Relaxed structures: Fm-3m BaO(100) on Cmcm Sr3Sn2O7(100)

2 cells of BaO(100) on 1 of Sr3Sn2O7(100), with [010] along [001]; the film is strained by +5.0% and +3.5% in the plane and −2.3% along its normal. The learned potential PET-MAD placed the film on the substrate, for up to three pairs of terminations. DFT then relaxed up to 6 Å on each side of the interface, with the rest of the substrate held and the rest of the film rigid, and the same atoms of each slab alone.

The interface (14 Ba, 42 O, 8 Sn and 12 Sr atoms), relaxed in r2SCAN+rVV10:
76
Lattice="5.7091 0 0 0 5.7909 0 0 0 50.4" pbc="T T F"
O 1.438 1.78 6.741
O 4.27 4.007 6.741
Sr 4.271 1.554 6.962
Sr 1.43 4.234 6.963
O 5.701 0.005 8.485
O 2.845 5.782 8.499
Sn 1.426 1.437 8.74
Sn 4.282 4.35 8.74
O 0.005 2.9 9.05
O 2.86 2.887 9.058
O 1.421 1.052 10.759
Sr 4.281 1.466 10.77
Sr 1.431 4.325 10.768
O 4.282 4.738 10.759
O 0 2.896 12.48
O 2.854 2.896 12.48
Sn 1.427 1.442 12.776
Sn 4.282 4.349 12.776
O 0 0 13.018
O 2.854 0 13.018
Sr 4.282 1.51 14.591
Sr 1.427 4.281 14.591
O 1.427 1.758 14.802
O 4.282 4.033 14.802
O 4.282 1.137 16.974
O 1.427 4.654 16.974
Sr 1.427 1.386 17.185
Sr 4.282 4.405 17.185
O 0 2.896 18.758
O 2.854 2.896 18.758
Sn 4.282 1.453 19
Sn 1.427 4.338 19
O 0 0 19.296
O 2.854 0 19.296
Sr 1.484 1.437 21.017
O 4.225 1.831 21.018
O 1.374 3.961 21.018
Sr 4.337 4.356 21.017
O 0.143 0.171 22.761
O 2.997 5.621 22.764
Sn 4.251 1.456 23.031
Sn 1.396 4.337 23.031
O 2.645 2.714 23.274
O 5.5 3.08 23.271
Sr 1.278 1.383 24.914
Sr 4.134 4.41 24.914
O 4.314 1.153 25.049
O 1.456 4.64 25.049
O 1.344 1.582 27.47
O 4.194 4.212 27.47
Ba 4.153 1.493 27.55
Ba 1.301 4.302 27.551
O 4.222 1.335 30.239
Ba 1.31 1.411 30.211
Ba 4.17 4.389 30.211
O 1.355 4.454 30.238
O 1.324 1.453 32.901
Ba 4.179 1.453 32.901
Ba 1.324 4.348 32.901
O 4.179 4.348 32.901
Ba 1.324 1.453 35.595
O 4.179 1.453 35.595
O 1.324 4.348 35.595
Ba 4.179 4.348 35.595
O 1.324 1.453 38.289
Ba 4.179 1.453 38.289
Ba 1.324 4.348 38.289
O 4.179 4.348 38.289
O 4.168 1.443 41.048
Ba 1.331 1.502 41.001
O 1.313 4.338 41.048
Ba 4.186 4.397 41.001
O 1.247 1.154 43.527
O 4.102 4.049 43.527
Ba 4.195 1.529 43.65
Ba 1.34 4.424 43.65

The strained slab of Fm-3m BaO(100) alone (14 Ba and 14 O atoms), relaxed in r2SCAN+rVV10:
28
Lattice="5.7091 0 0 0 5.7909 0 0 0 30.24" pbc="T T F"
Ba 4.223 1.512 7.091
Ba 1.37 4.408 7.092
O 1.177 1.204 7.205
O 4.029 4.099 7.205
O 4.176 1.419 9.671
Ba 1.359 1.51 9.726
O 1.325 4.316 9.671
Ba 4.212 4.405 9.726
O 1.332 1.458 12.426
Ba 4.187 1.458 12.426
Ba 1.332 4.353 12.426
O 4.187 4.353 12.426
Ba 1.332 1.458 15.12
O 4.187 1.458 15.12
O 1.332 4.353 15.12
Ba 4.187 4.353 15.12
O 1.332 1.458 17.815
Ba 4.187 1.458 17.815
Ba 1.332 4.353 17.815
O 4.187 4.353 17.815
Ba 1.339 1.507 20.527
Ba 4.194 4.402 20.527
O 4.176 1.448 20.573
O 1.321 4.343 20.573
O 1.255 1.159 23.053
O 4.11 4.054 23.053
Ba 4.203 1.534 23.176
Ba 1.348 4.429 23.176
